Relaxed surfaces of ThNi5 (P6/mmm)

Miller indices refer to the conventional cell with roughly a = 4.9 Å, c = 4.0 Å. A slab's termination, or an adsorbate's site, needn't be the most stable one. Unless it was free, the lattice is the bulk crystal's, which may come from another functional.

A (10-11) slab (20 Ni and 4 Th atoms, net moment 5.6 μB), relaxed in r2SCAN with the first 8 atoms held:
24
Lattice="4.9051 0 0 2.4525 5.8011 0 0 0 26.2274" pbc="T T F"
Ni 2.453 4.344 11.667
Ni 4.905 0.925 12.149
Ni 4.905 3.307 12.632
Th 2.453 2.27 13.596
Ni 3.679 5.171 13.596
Ni 6.131 5.171 13.596
Ni 4.905 1.233 14.56
Ni 4.905 3.616 15.042
Ni 3.717 5.507 7.934
Ni 6.094 5.507 7.934
Th 4.905 2.798 8.016
Ni 2.453 1.603 8.74
Ni 2.453 3.994 9.223
Ni 4.905 0.628 9.722
Ni 1.22 2.495 10.686
Ni 3.685 2.495 10.686
Th 4.905 5.415 10.753
Ni 2.453 0.188 15.499
Ni 1.219 2.08 16.469
Ni 3.686 2.08 16.469
Th 2.453 5.02 16.516
Ni 4.905 3.912 17.482
Ni 2.453 0.516 17.822
Ni 2.453 2.979 18.207

A (21-30) slab (35 Ni and 7 Th atoms, net moment 9.4 μB), relaxed in r2SCAN with the first 15 atoms held:
42
Lattice="3.9506 0 0 0 12.9776 0 0 0 27.1266" pbc="T T F"
Ni 1.975 2.781 11.824
Th 0 9.27 11.824
Ni 0 6.489 12.359
Ni 1.975 5.098 12.627
Ni 1.975 11.587 12.627
Ni 0 3.708 12.894
Th 0 0.927 13.429
Ni 1.975 7.416 13.429
Ni 0 11.124 13.965
Ni 1.975 3.244 14.232
Ni 1.975 9.733 14.232
Ni 0 8.343 14.5
Th 0 5.562 15.035
Ni 1.975 12.051 15.035
Ni 0 2.781 15.57
Ni 1.975 10.904 8.008
Ni 1.975 6.368 8.839
Th 0 12.915 8.761
Ni 0 10.129 9.108
Ni 1.975 2.298 9.469
Ni 1.975 8.8 9.45
Ni 0 7.452 9.639
Th 0 4.639 10.197
Ni 1.975 11.098 10.274
Ni 0 1.88 10.707
Ni 1.975 0.467 11.001
Ni 1.975 6.968 11.053
Ni 0 12.054 11.309
Ni 1.975 1.388 15.843
Ni 1.975 7.821 15.867
Ni 0 12.965 16.104
Th 0 10.145 16.58
Ni 1.975 3.643 16.743
Ni 1.975 5.969 17.383
Ni 0 7.298 17.453
Ni 1.975 12.612 17.507
Ni 0 4.697 17.569
Th 0 1.801 18.046
Ni 1.975 8.354 18.196
Ni 0 11.903 18.654
Ni 1.975 10.632 18.81
Ni 0 9.339 19.082

A (11-22) slab (35 Ni and 7 Th atoms, net moment 10.2 μB), relaxed in r2SCAN with the first 18 atoms held:
42
Lattice="6.2982 0 0 0 8.4959 0 0 0 25.6196" pbc="T T F"
Ni 1.807 0 10.887
Th 4.956 0 10.887
Ni 4.956 2.832 10.887
Ni 4.956 5.664 10.887
Ni 0.852 2.124 11.656
Ni 0.852 6.372 11.656
Ni 3.046 1.416 12.425
Th 3.046 4.248 12.425
Ni 6.195 4.248 12.425
Ni 3.046 7.08 12.425
Ni 5.24 2.124 13.194
Ni 5.24 6.372 13.194
Th 1.136 0 13.964
Ni 4.285 0 13.964
Ni 1.136 2.832 13.964
Ni 1.136 5.664 13.964
Ni 3.33 2.124 14.733
Ni 3.33 6.372 14.733
Th 2.538 0 7.999
Ni 5.469 0 8.013
Ni 2.387 2.95 7.967
Ni 2.387 5.546 7.967
Ni 4.569 2.04 8.627
Ni 4.569 6.456 8.627
Ni 0.596 1.458 9.24
Ni 0.596 7.038 9.24
Th 0.454 4.248 9.323
Ni 3.757 4.248 9.334
Ni 2.746 2.122 10.136
Ni 2.746 6.373 10.136
Ni 5.517 1.409 15.484
Ni 2.363 4.248 15.521
Th 5.604 4.248 15.546
Ni 5.517 7.087 15.484
Ni 1.47 2.073 16.269
Ni 1.47 6.423 16.269
Ni 0.504 0 16.941
Th 3.531 0 16.951
Ni 3.686 2.893 16.972
Ni 3.686 5.603 16.972
Ni 5.785 2.032 17.676
Ni 5.785 6.464 17.676
